Relaxed structures from a DFT study of these cases:
- tetrakis(tert-butoxo)hafnium adsorbed on a full inhibitor layer of butanal (bound by butanal → C4H7O* + ½ H2; 4.0 per nm²) on bare W(110)
- the reaction Hf(OtBu)4 → C16H35HfO4* + H* (by C-H scission; Hf(OtBu)4 = tetrakis(tert-butoxo)hafnium) at a full inhibitor layer of butanal (bound by butanal → C4H7O* + ½ H2; 4.0 per nm²) on bare W(110)
- the reaction [C4H7O]* + Hf(OtBu)4 → OtBu* + [C4H7O]Hf(OtBu)3* (Hf(OtBu)4 = tetrakis(tert-butoxo)hafnium) at a full inhibitor layer of butanal (bound by butanal → C4H7O* + ½ H2; 4.0 per nm²) on bare W(110)
- the reaction Hf(OtBu)4 → Hf(OtBu)3* + OtBu* (Hf(OtBu)4 = tetrakis(tert-butoxo)hafnium) at a full inhibitor layer of butanal (bound by butanal → C4H7O* + ½ H2; 4.0 per nm²) on bare W(110)
- tetrakis(tert-butoxo)hafnium adsorbed on a full inhibitor layer of butanal (bound by butanal → C4H7O* + ½ H2; 4.0 per nm²), less one molecule per cell, on bare W(110)
- the reaction Hf(OtBu)4 → C16H35HfO4* + H* (by C-H scission; Hf(OtBu)4 = tetrakis(tert-butoxo)hafnium) at a full inhibitor layer of butanal (bound by butanal → C4H7O* + ½ H2; 4.0 per nm²), less one molecule per cell, on bare W(110)
- the reaction Hf(OtBu)4 → Hf(OtBu)3* + OtBu* (Hf(OtBu)4 = tetrakis(tert-butoxo)hafnium) at a full inhibitor layer of butanal (bound by butanal → C4H7O* + ½ H2; 4.0 per nm²), less one molecule per cell, on bare W(110)
- the reaction [C4H7O]* + Hf(OtBu)4 → OtBu* + [C4H7O]Hf(OtBu)3* (Hf(OtBu)4 = tetrakis(tert-butoxo)hafnium) at a full inhibitor layer of butanal (bound by butanal → C4H7O* + ½ H2; 4.0 per nm²), less one molecule per cell, on bare W(110)

They can include metastable forms and reference structures, such as a clean host or a free molecule. Learned potentials proposed many of the starting structures, and made any amorphous part.

A slab (C40H78HfO10W84), relaxed in r2SCAN+rVV10 with the first 42 atoms held:
213
Lattice="12.9382 0 0 -5.9863 11.47 0 0 0 32.5" pbc="T T F"
W 3.862 0.273 6
W 11.586 0.819 6
W 6.373 1.365 6
W 1.159 1.912 6
W 8.883 2.458 6
W 3.669 3.004 6
W -1.545 3.55 6
W 6.179 4.096 6
W 0.965 4.643 6
W 8.69 5.189 6
W 3.476 5.735 6
W -1.738 6.281 6
W 5.986 6.827 6
W 0.772 7.374 6
W 8.497 7.92 6
W 3.283 8.466 6
W -1.931 9.012 6
W 5.793 9.558 6
W 0.579 10.104 6
W -4.635 10.651 6
W 3.09 11.197 6
W 0 0 8.235
W 7.724 0.546 8.235
W 2.51 1.092 8.235
W 10.235 1.639 8.235
W 5.021 2.185 8.235
W -0.193 2.731 8.235
W 7.531 3.277 8.235
W 2.317 3.823 8.235
W 10.042 4.37 8.235
W 4.828 4.916 8.235
W -0.386 5.462 8.235
W 7.338 6.008 8.235
W 2.124 6.554 8.235
W -3.09 7.101 8.235
W 4.635 7.647 8.235
W -0.579 8.193 8.235
W 7.145 8.739 8.235
W 1.931 9.285 8.235
W -3.283 9.832 8.235
W 4.441 10.378 8.235
W -0.772 10.924 8.235
W 6.371 1.357 10.409
W 8.689 5.181 10.409
W -1.932 9.005 10.41
W 3.863 0.263 10.49
W 11.584 0.825 10.47
W 1.166 1.895 10.487
W 8.875 2.465 10.475
W 3.655 3 10.51
W -1.548 3.557 10.451
W 6.18 4.086 10.489
W 0.962 4.647 10.468
W 3.484 5.721 10.485
W -1.747 6.289 10.473
W 5.973 6.824 10.507
W 0.77 7.381 10.451
W 8.498 7.91 10.488
W 3.281 8.473 10.467
W 5.803 9.546 10.486
W 0.572 10.113 10.474
W -4.648 10.648 10.511
W 3.088 11.205 10.451
W 10.234 1.634 12.56
W 4.999 2.146 12.641
W 7.535 3.258 12.567
W 2.27 3.818 12.642
W -0.389 5.461 12.556
W 7.317 5.972 12.638
W -3.085 7.084 12.567
W 4.591 7.646 12.641
W 1.933 9.281 12.556
W -3.304 9.799 12.638
W -0.767 10.906 12.568
W 12.899 -0.001 12.656
W 2.107 6.591 12.749
W 7.698 0.541 12.774
W 2.496 1.067 12.839
W -0.209 2.764 12.753
W 10.013 4.363 12.767
W 4.815 4.894 12.827
W -0.603 8.188 12.765
W 7.135 8.718 12.828
W 4.432 10.414 12.753
O 1.187 0.409 14.396
C 9.449 0.425 14.448
C -1.173 4.259 14.437
O 3.49 4.255 14.368
O 5.817 8.08 14.374
C 1.163 8.079 14.451
C 4.026 1.879 14.644
C 4.448 3.28 14.613
H -0.636 5.244 14.635
C 6.329 5.7 14.632
C 6.766 7.096 14.619
C -4.27 9.501 14.647
C -3.842 10.901 14.638
O 8.091 0.577 14.705
H 9.995 1.398 14.662
O 10.409 4.404 14.697
O -0.199 8.221 14.694
H 1.701 9.057 14.66
H 5.228 5.727 14.82
H 2.929 1.889 14.851
C -0.426 3.096 14.943
C 1.876 6.892 14.947
H 7.578 9.508 14.876
C 4.189 10.71 14.939
H -3.477 7.573 15.285
H 3.477 9.985 15.341
H -1.11 2.374 15.396
H 5.134 3.576 15.399
H 7.079 3.799 15.397
H 1.426 4.094 15.368
H 1.16 6.191 15.379
H 7.456 7.381 15.406
H 3.785 7.77 15.44
H -3.147 11.193 15.42
H 4.795 0.004 15.466
H 12.004 0.209 15.543
H -2.414 8.92 15.547
H 5.854 1.369 15.637
C -3.466 8.626 15.612
C 4.799 1.079 15.695
C 7.066 4.863 15.677
H 8.119 5.159 15.675
C 0.744 3.398 15.862
C 3.054 7.089 15.884
C 5.309 10.943 15.935
H 1.311 2.475 16.022
H 3.556 6.122 15.992
H 5.869 10.008 16.051
C 4.26 1.342 17.102
H 5.397 4.804 17.082
H -0.322 4.854 17.077
C 6.463 5.049 17.071
C -3.943 8.73 17.06
H 10.236 0.877 17.211
H 3.237 0.969 17.217
C 0.331 3.984 17.208
H 7.957 8.402 17.17
H 2.252 8.621 17.194
H 4.236 2.415 17.308
C 2.661 7.61 17.262
H 0.059 8.739 17.287
C 4.79 11.4 17.297
H 10.579 3.466 17.41
H 6.555 6.09 17.394
H -1.406 9.701 17.444
H -3.897 9.768 17.404
H 9.401 4.764 17.562
H 8.884 3.073 17.719
H 1.906 6.974 17.733
H -3.317 8.129 17.724
H 0.173 10.451 17.725
H 4.1 10.664 17.721
H -0.215 3.258 17.815
H 1.199 4.309 17.783
H 6.96 4.423 17.811
H 4.877 0.866 17.864
C 9.685 3.782 17.945
H 3.53 7.65 17.928
C -0.411 9.536 17.859
H 11.595 0.075 18.007
H 3.389 5.162 18.891
H 2.733 3.554 19.25
C -0.504 9.145 19.332
C 9.945 3.863 19.445
O -0.98 7.806 19.401
H 11.398 2.267 19.49
H 1.571 8.553 19.506
H -2.492 9.935 19.633
C 3.208 4.435 19.686
O -2.005 4.85 19.669
H 9.742 1.73 19.807
H 8.339 5.257 19.829
C 10.462 2.532 19.984
H 7.879 3.556 20.042
C 0.865 9.217 20.006
H 1.268 10.232 19.98
H -1.198 11.088 20.011
H 4.17 4.133 20.108
C -1.497 10.039 20.07
C 8.68 4.284 20.189
O 1.113 5.492 20.152
Hf -0.714 6.114 20.317
H 3.235 6.995 20.65
C 2.313 5.045 20.762
H 10.646 2.608 21.058
H 0.782 8.911 21.054
H -1.549 9.753 21.124
H 1.426 3.167 21.349
H 8.883 4.361 21.259
C 2.999 6.246 21.407
C 1.955 4 21.816
H 3.925 5.95 21.904
H 2.336 6.699 22.148
O -1.009 6.414 22.185
H 2.849 3.612 22.309
H 9.304 6.604 22.417
H 1.305 4.444 22.574
H -2.903 8.206 22.603
C -3.057 7.241 23.09
H 10.463 4.573 23.361
C -1.712 6.59 23.401
H -0.707 8.455 23.82
C -1.912 5.218 24.038
H -3.638 7.4 24.001
H -0.946 4.751 24.236
C -0.87 7.489 24.302
H 0.101 7.028 24.49
H -2.46 5.298 24.979
H -1.368 7.657 25.259

A slab (C40H78HfO10W84), relaxed in r2SCAN+rVV10 with the first 42 atoms held:
213
Lattice="12.9382 0 0 -5.9863 11.47 0 0 0 32.5" pbc="T T F"
W 3.862 0.273 6
W 11.586 0.819 6
W 6.373 1.365 6
W 1.159 1.912 6
W 8.883 2.458 6
W 3.669 3.004 6
W -1.545 3.55 6
W 6.179 4.096 6
W 0.965 4.643 6
W 8.69 5.189 6
W 3.476 5.735 6
W -1.738 6.281 6
W 5.986 6.827 6
W 0.772 7.374 6
W 8.497 7.92 6
W 3.283 8.466 6
W -1.931 9.012 6
W 5.793 9.558 6
W 0.579 10.104 6
W -4.635 10.651 6
W 3.09 11.197 6
W 0 0 8.235
W 7.724 0.546 8.235
W 2.51 1.092 8.235
W 10.235 1.639 8.235
W 5.021 2.185 8.235
W -0.193 2.731 8.235
W 7.531 3.277 8.235
W 2.317 3.823 8.235
W 10.042 4.37 8.235
W 4.828 4.916 8.235
W -0.386 5.462 8.235
W 7.338 6.008 8.235
W 2.124 6.554 8.235
W -3.09 7.101 8.235
W 4.635 7.647 8.235
W -0.579 8.193 8.235
W 7.145 8.739 8.235
W 1.931 9.285 8.235
W -3.283 9.832 8.235
W 4.441 10.378 8.235
W -0.772 10.924 8.235
W 6.372 1.357 10.408
W 8.689 5.181 10.409
W -1.932 9.005 10.41
W 3.862 0.262 10.488
W 11.584 0.826 10.469
W 1.168 1.898 10.487
W 8.875 2.465 10.475
W 3.654 3 10.51
W -1.547 3.558 10.451
W 6.18 4.086 10.489
W 0.963 4.649 10.47
W 3.484 5.72 10.487
W -1.747 6.289 10.474
W 5.972 6.824 10.508
W 0.77 7.381 10.452
W 8.498 7.91 10.489
W 3.28 8.471 10.468
W 5.803 9.545 10.485
W 0.571 10.112 10.474
W -4.649 10.648 10.509
W 3.088 11.205 10.45
W 12.896 0.003 12.648
W 10.236 1.635 12.559
W 5.003 2.149 12.633
W 7.537 3.258 12.568
W -0.388 5.464 12.556
W 7.318 5.972 12.638
W -3.084 7.085 12.567
W 4.587 7.641 12.641
W 1.932 9.28 12.555
W -3.306 9.797 12.641
W -0.767 10.907 12.567
W 2.276 3.823 12.653
W 4.432 10.415 12.749
W 7.701 0.54 12.767
W 2.501 1.068 12.831
W -0.206 2.768 12.751
W 10.013 4.363 12.769
W 4.814 4.894 12.83
W 2.107 6.591 12.759
W -0.606 8.189 12.771
W 7.132 8.718 12.829
O 1.182 0.433 14.385
C 9.451 0.426 14.446
O 3.513 4.223 14.385
C -1.171 4.261 14.435
O 5.807 8.075 14.371
C 1.163 8.087 14.456
C 4.045 1.847 14.644
C 4.47 3.246 14.628
H -0.639 5.249 14.632
C 6.336 5.696 14.634
C 6.761 7.096 14.615
C -4.297 9.52 14.634
C -3.857 10.916 14.627
O 8.092 0.575 14.699
H 9.996 1.399 14.663
O 10.411 4.398 14.7
O -0.199 8.235 14.696
H 1.702 9.065 14.66
H 5.236 5.712 14.827
H 7.539 9.55 14.823
H 2.956 1.847 14.877
C -0.413 3.105 14.94
C 4.191 10.711 14.936
C 1.876 6.904 14.961
H 3.483 9.986 15.344
H -1.142 11.397 15.303
H -1.089 2.375 15.394
H 5.165 3.54 15.407
H 7.104 3.808 15.419
H 1.428 4.123 15.365
H 1.159 6.206 15.399
H 7.446 7.384 15.403
H -3.548 7.609 15.367
H 3.788 7.782 15.434
H -3.166 11.197 15.416
H 12.011 0.211 15.518
H 5.912 1.28 15.53
C 4.861 0.985 15.611
C 7.085 4.875 15.685
H 8.137 5.178 15.676
C -3.563 8.668 15.667
H -2.509 8.963 15.675
C 0.749 3.428 15.862
C 3.059 7.109 15.893
C 5.322 10.945 15.919
H 1.324 2.512 16.04
H 3.56 6.143 16.009
H 5.882 10.011 16.028
H -0.365 4.877 17.045
C 4.402 1.12 17.062
H 5.431 4.793 17.104
C 6.486 5.079 17.077
H 7.699 8.6 17.063
C -4.168 8.825 17.063
H 3.37 0.783 17.197
H 10.26 0.875 17.21
C 0.31 4.028 17.194
H 2.263 8.655 17.192
C 2.686 7.649 17.271
C 4.824 11.403 17.288
H 4.443 2.164 17.385
H 6.538 6.132 17.367
H 0.097 8.472 17.417
H -4.058 9.854 17.417
H 10.583 3.344 17.51
H -1.454 7.664 17.614
H 5.039 0.536 17.729
H 9.607 4.798 17.701
H -1.358 9.433 17.711
H 4.151 10.664 17.73
H 8.851 3.196 17.814
H -0.217 3.298 17.813
H 1.168 4.385 17.769
H 7.013 4.497 17.834
H 1.949 7.019 17.776
H -3.685 8.168 17.786
H 3.57 7.715 17.913
H 11.643 0.088 17.979
C -0.844 8.501 17.961
C 9.746 3.774 18.057
H 3.263 4.367 18.463
H 1.921 2.286 18.898
H 1.296 9.411 19.421
H 4.581 3.841 19.527
C 3.619 4.36 19.497
C -0.609 8.396 19.463
H 11.153 1.938 19.563
C 10.01 3.766 19.56
O 0.002 7.144 19.731
H -0.081 10.483 19.745
H 9.422 1.689 19.834
O -1.773 4.538 19.819
H 3.77 5.394 19.812
H 3.21 1.645 19.933
C 2.307 2.259 19.919
H -2.591 7.654 19.909
C 0.339 9.493 19.94
H 8.659 5.409 19.95
H -2.448 9.417 20.035
C 10.267 2.345 20.053
H 7.926 3.81 20.177
C -1.934 8.47 20.222
C 8.84 4.394 20.313
C 2.601 3.676 20.408
O 1.402 4.417 20.374
H 1.557 1.791 20.561
Hf -0.233 5.414 20.566
H 0.517 9.396 21.013
H 10.436 2.347 21.133
H -1.758 8.377 21.296
H 9.065 4.443 21.38
C 3.109 3.651 21.847
H 4.035 3.079 21.928
H 3.296 4.669 22.195
O -0.569 5.705 22.426
H 2.36 3.196 22.499
H -0.477 8.164 23.399
H -2.637 6.874 23.551
H 1.067 7.341 23.68
C -0.658 6.046 23.792
H -2.616 5.16 23.994
C 0.022 7.397 23.994
C -2.135 6.125 24.165
H 1.102 4.909 24.311
H -0.411 3.993 24.412
C 0.051 4.964 24.601
H -0.009 7.699 25.043
H -2.26 6.395 25.216
H -0.006 5.175 25.67

A slab (C40H78HfO10W84), relaxed in r2SCAN+rVV10 with the first 42 atoms held:
213
Lattice="12.9382 0 0 -5.9863 11.47 0 0 0 32.5" pbc="T T F"
W 3.862 0.273 6
W 11.586 0.819 6
W 6.373 1.365 6
W 1.159 1.912 6
W 8.883 2.458 6
W 3.669 3.004 6
W -1.545 3.55 6
W 6.179 4.096 6
W 0.965 4.643 6
W 8.69 5.189 6
W 3.476 5.735 6
W -1.738 6.281 6
W 5.986 6.827 6
W 0.772 7.374 6
W 8.497 7.92 6
W 3.283 8.466 6
W -1.931 9.012 6
W 5.793 9.558 6
W 0.579 10.104 6
W -4.635 10.651 6
W 3.09 11.197 6
W 0 0 8.235
W 7.724 0.546 8.235
W 2.51 1.092 8.235
W 10.235 1.639 8.235
W 5.021 2.185 8.235
W -0.193 2.731 8.235
W 7.531 3.277 8.235
W 2.317 3.823 8.235
W 10.042 4.37 8.235
W 4.828 4.916 8.235
W -0.386 5.462 8.235
W 7.338 6.008 8.235
W 2.124 6.554 8.235
W -3.09 7.101 8.235
W 4.635 7.647 8.235
W -0.579 8.193 8.235
W 7.145 8.739 8.235
W 1.931 9.285 8.235
W -3.283 9.832 8.235
W 4.441 10.378 8.235
W -0.772 10.924 8.235
W 6.395 1.391 10.434
W -1.553 3.551 10.447
W 0.767 7.386 10.44
W -1.935 9.004 10.404
W 3.09 11.208 10.441
W 3.869 0.264 10.483
W 11.589 0.826 10.459
W 1.17 1.896 10.485
W 8.877 2.464 10.489
W 3.657 3.004 10.513
W 6.171 4.1 10.509
W 0.967 4.649 10.457
W 8.659 5.146 10.47
W 3.474 5.723 10.475
W -1.753 6.287 10.464
W 5.974 6.821 10.503
W 8.497 7.893 10.484
W 3.28 8.467 10.46
W 5.811 9.544 10.469
W 0.568 10.113 10.464
W -4.64 10.649 10.499
W -0.362 5.48 12.528
W -3.083 7.093 12.548
W 1.923 9.27 12.539
W 12.913 0.013 12.636
W 10.246 1.617 12.574
W 5.031 2.153 12.618
W 4.583 7.673 12.606
W -3.307 9.803 12.626
W -0.768 10.903 12.552
W 7.718 0.5 12.736
W -0.187 2.772 12.725
W 2.286 3.829 12.652
W 7.238 5.996 12.737
W -0.617 8.196 12.75
W 4.455 10.414 12.697
W 2.491 1.054 12.833
W 10.075 4.333 12.772
W 4.749 4.934 12.824
W 2.094 6.595 12.761
W 7.159 8.726 12.799
W 7.624 3.209 12.87
H 8.404 4.843 13.674
O 5.787 8.328 14.313
C 9.473 0.259 14.431
O 1.154 0.401 14.387
O 3.517 4.162 14.387
C -1.036 4.264 14.416
H 4.781 6.277 14.434
C 1.088 8.121 14.422
H 9.908 1.283 14.648
C 3.997 1.775 14.596
C 4.453 3.154 14.607
H -0.503 5.254 14.59
C 6.613 7.217 14.572
C -4.269 9.494 14.621
C -3.864 10.9 14.618
O 8.109 0.226 14.658
O 10.564 4.394 14.678
C 5.856 5.96 14.699
O -0.268 8.308 14.681
H 1.656 9.073 14.653
H 2.887 1.832 14.766
C -0.273 3.117 14.914
C 1.765 6.918 14.937
H 7.59 9.476 14.862
C 4.326 10.639 14.914
H 6.845 3.752 15.003
C 7.665 3.03 15.071
H 7.215 2.053 15.209
H -0.951 2.341 15.273
H 1.01 6.231 15.326
H -3.563 7.564 15.312
H 3.712 9.807 15.264
H 5.165 3.402 15.381
H 7.284 7.421 15.4
H -3.189 11.188 15.412
H -1.311 11.313 15.371
H -2.396 8.849 15.457
C 4.699 0.909 15.642
H 1.494 4.159 15.585
H 3.607 7.795 15.631
C -3.458 8.626 15.584
H 11.854 0.452 15.694
H 5.757 1.173 15.657
H 6.284 10.234 15.67
C 0.799 3.396 15.947
H 8.463 5.438 15.904
C 5.465 10.922 15.874
C 2.8 7.161 16.013
H 1.391 2.487 16.102
H 10.3 2.502 16.226
C 5.723 5.476 16.161
H 4.721 5.056 16.257
H 3.254 6.203 16.268
H 6.385 4.662 16.425
C 8.306 3.309 16.453
H 9.055 1.322 16.733
C 8.756 4.763 16.709
C 9.412 2.345 16.834
H 9.838 4.826 16.798
C 4.119 1.148 17.033
H 5.307 7.46 17
C -3.85 8.838 17.047
H 1.773 8.772 17.05
H 3.053 0.9 17.083
H -0.426 4.738 17.141
C 5.875 6.557 17.231
H 8.015 8.702 17.202
H 4.207 2.208 17.293
C 0.186 3.841 17.277
C 2.197 7.789 17.267
C 5.098 10.75 17.347
O 7.233 3.014 17.385
H 6.916 6.842 17.378
H -3.599 9.851 17.372
H 4.682 9.754 17.527
H 8.314 5.115 17.641
H 10.348 0.009 17.678
H -0.461 3.063 17.692
H 1.393 7.164 17.666
H -3.319 8.139 17.698
H 4.639 0.571 17.796
H 9.686 2.519 17.881
H 0.955 4.072 18.018
H 5.986 10.859 17.977
H 2.949 7.913 18.051
H 5.513 6.156 18.18
H -0.126 10.095 18.181
H 2.233 10.894 18.366
H 3.048 5.137 18.598
H 2.612 2.656 19.01
Hf 6.656 2.707 19.201
C -0.183 10.004 19.269
O 5.019 3.707 19.486
H 10.28 4.462 19.479
H 0.077 8.978 19.536
C 2.193 10.779 19.451
O 6.361 0.838 19.577
H -1.213 10.195 19.581
C 3.208 5.236 19.674
H 2.559 9.781 19.703
H 3.869 6.088 19.843
H 8.846 0.048 19.904
C 0.766 10.995 19.938
C 2.891 2.774 20.058
H 9.189 5.702 20.118
C 3.837 3.961 20.226
H 2.247 5.443 20.151
O 8.045 3.337 20.349
H 3.382 1.855 20.388
C 9.859 4.884 20.393
H 10.414 2.209 20.587
H 1.979 2.914 20.644
H -2.265 5.289 20.997
C 9.093 3.816 21.168
C 10.005 2.639 21.503
C 0.683 10.879 21.457
C 4.213 4.138 21.695
H 4.932 4.952 21.802
H 0.972 9.881 21.793
H -0.337 11.078 21.792
H 7.335 0.14 21.921
H 9.442 1.865 22.028
H 10.835 2.957 22.138
H 4.668 3.222 22.081
H 7.802 5.222 22.174
H 3.334 4.367 22.302
C 8.474 4.402 22.433
H 7.898 3.636 22.956
H 9.245 4.781 23.107

A slab (C40H78HfO10W84), relaxed in r2SCAN+rVV10 with the first 42 atoms held:
213
Lattice="12.9382 0 0 -5.9863 11.47 0 0 0 32.5" pbc="T T F"
W 3.862 0.273 6
W 11.586 0.819 6
W 6.373 1.365 6
W 1.159 1.912 6
W 8.883 2.458 6
W 3.669 3.004 6
W -1.545 3.55 6
W 6.179 4.096 6
W 0.965 4.643 6
W 8.69 5.189 6
W 3.476 5.735 6
W -1.738 6.281 6
W 5.986 6.827 6
W 0.772 7.374 6
W 8.497 7.92 6
W 3.283 8.466 6
W -1.931 9.012 6
W 5.793 9.558 6
W 0.579 10.104 6
W -4.635 10.651 6
W 3.09 11.197 6
W 0 0 8.235
W 7.724 0.546 8.235
W 2.51 1.092 8.235
W 10.235 1.639 8.235
W 5.021 2.185 8.235
W -0.193 2.731 8.235
W 7.531 3.277 8.235
W 2.317 3.823 8.235
W 10.042 4.37 8.235
W 4.828 4.916 8.235
W -0.386 5.462 8.235
W 7.338 6.008 8.235
W 2.124 6.554 8.235
W -3.09 7.101 8.235
W 4.635 7.647 8.235
W -0.579 8.193 8.235
W 7.145 8.739 8.235
W 1.931 9.285 8.235
W -3.283 9.832 8.235
W 4.441 10.378 8.235
W -0.772 10.924 8.235
W 6.392 1.385 10.43
W 0.766 7.383 10.441
W -1.935 9.006 10.403
W 3.093 11.204 10.436
W 3.867 0.264 10.482
W 11.592 0.826 10.457
W 1.172 1.898 10.487
W 8.875 2.458 10.489
W 3.655 3.007 10.511
W -1.559 3.553 10.454
W 6.173 4.098 10.518
W 0.964 4.647 10.461
W 8.659 5.143 10.477
W 3.473 5.72 10.472
W -1.756 6.288 10.468
W 5.974 6.818 10.509
W 8.497 7.894 10.485
W 3.279 8.463 10.458
W 5.811 9.544 10.468
W 0.566 10.111 10.46
W -4.64 10.651 10.496
W -0.361 5.475 12.531
W 1.918 9.275 12.536
W -0.767 10.908 12.549
W 12.917 0.013 12.64
W 10.256 1.617 12.564
W 5.025 2.164 12.6
W -3.094 7.089 12.561
W 4.575 7.669 12.602
W -3.314 9.794 12.624
W 7.725 0.486 12.721
W -0.184 2.766 12.723
W 2.295 3.833 12.661
W 7.248 5.992 12.747
W -0.63 8.192 12.745
W 4.445 10.41 12.7
W 2.497 1.055 12.83
W 10.066 4.321 12.79
W 4.751 4.944 12.826
W 2.091 6.593 12.768
W 7.142 8.753 12.788
W 7.632 3.197 12.861
H 8.913 5.885 13.707
O 5.765 8.336 14.305
C 9.468 0.306 14.417
O 1.17 0.416 14.388
O 3.543 4.151 14.397
C -1.004 4.251 14.418
H 4.772 6.271 14.427
C 1.088 8.136 14.412
H 9.952 1.314 14.621
C 4.046 1.771 14.597
C 4.495 3.152 14.603
H -0.471 5.244 14.586
C 6.593 7.225 14.557
H 1.654 9.096 14.63
C -4.266 9.507 14.628
C -3.851 10.91 14.614
O 8.109 0.339 14.666
O 10.602 4.371 14.693
C 5.849 5.966 14.704
O -0.267 8.321 14.675
H 2.945 1.807 14.801
H 7.353 2.28 14.888
C -0.224 3.114 14.913
H 7.022 4.014 14.91
C 1.766 6.942 14.945
H 7.589 9.5 14.855
C 4.286 10.66 14.909
C 7.834 3.278 14.97
H -0.89 2.326 15.272
H 1.012 6.26 15.342
H 3.643 9.856 15.272
H -1.214 11.299 15.297
H 5.227 3.408 15.358
H 7.284 7.436 15.367
H -3.574 7.586 15.364
H -3.165 11.197 15.401
H -2.411 8.871 15.507
C 4.803 0.89 15.591
H 5.86 1.163 15.565
H 1.531 4.176 15.581
H 3.616 7.818 15.628
C -3.477 8.651 15.619
H 11.833 0.447 15.696
H 6.237 10.221 15.674
C 0.843 3.41 15.946
C 5.427 10.922 15.873
C 2.801 7.201 16.02
H 1.442 2.508 16.115
H 8.374 5.553 16.13
H 10.344 2.533 16.23
C 5.705 5.492 16.168
H 4.698 5.082 16.262
H 3.243 6.244 16.3
C 8.355 3.373 16.414
H 6.354 4.665 16.431
H 9.056 1.366 16.666
H 9.883 4.892 16.725
C 9.432 2.379 16.802
C 8.803 4.799 16.79
C 4.286 1.08 17.013
H 5.329 7.485 17.002
H 1.799 8.853 17.019
H 3.23 0.807 17.11
H -0.396 4.761 17.114
C -3.9 8.89 17.069
O 7.217 3.017 17.24
C 5.878 6.571 17.236
H 7.963 8.741 17.203
H 4.363 2.135 17.295
C 0.217 3.866 17.266
C 2.199 7.863 17.258
C 5.044 10.757 17.342
H 6.925 6.835 17.384
H -3.673 9.914 17.377
H 4.65 9.753 17.524
H 10.269 0.001 17.653
H 4.857 0.491 17.732
H -0.433 3.091 17.682
H 1.376 7.264 17.659
H -3.374 8.213 17.746
H 8.489 5.01 17.815
H 9.671 2.525 17.861
H 0.977 4.107 18.012
H 2.944 7.985 18.05
H 5.917 10.894 17.987
H 5.508 6.181 18.187
H 0.058 9.994 18.459
H 3.056 5.135 18.61
H 2.452 10.657 18.789
H 2.635 2.634 18.88
Hf 6.717 2.735 19.096
O 5.043 3.661 19.393
H 10.438 4.484 19.407
C -0.101 10.056 19.537
O 6.566 0.874 19.562
C 3.229 5.172 19.688
H -1.141 10.336 19.721
C 2.923 2.692 19.931
H 3.887 6.017 19.9
C 2.294 10.72 19.866
H 8.61 6.105 20.019
H 0.073 9.065 19.964
H 3.419 1.756 20.202
O 8.092 3.517 20.163
C 3.868 3.869 20.159
H 2.272 5.345 20.186
C 0.842 11.085 20.155
H 8.948 0.014 20.272
H 2.556 9.756 20.309
H 10.668 3.007 20.358
C 10.397 4.064 20.414
H 2.017 2.795 20.531
C 8.995 4.217 20.997
H -1.804 4.578 21.034
C 8.578 5.684 21.026
H 7.559 5.777 21.407
C 4.261 3.961 21.631
H 9.244 6.267 21.666
C 0.599 11.209 21.656
H 5.548 0.022 21.845
H 4.982 4.768 21.775
H 4.719 3.023 21.957
H 7.238 0.507 22.077
H 0.799 10.264 22.166
H 9.191 2.546 22.348
H 3.391 4.155 22.262
C 8.918 3.602 22.391
H 7.901 3.682 22.78
H 9.596 4.108 23.08
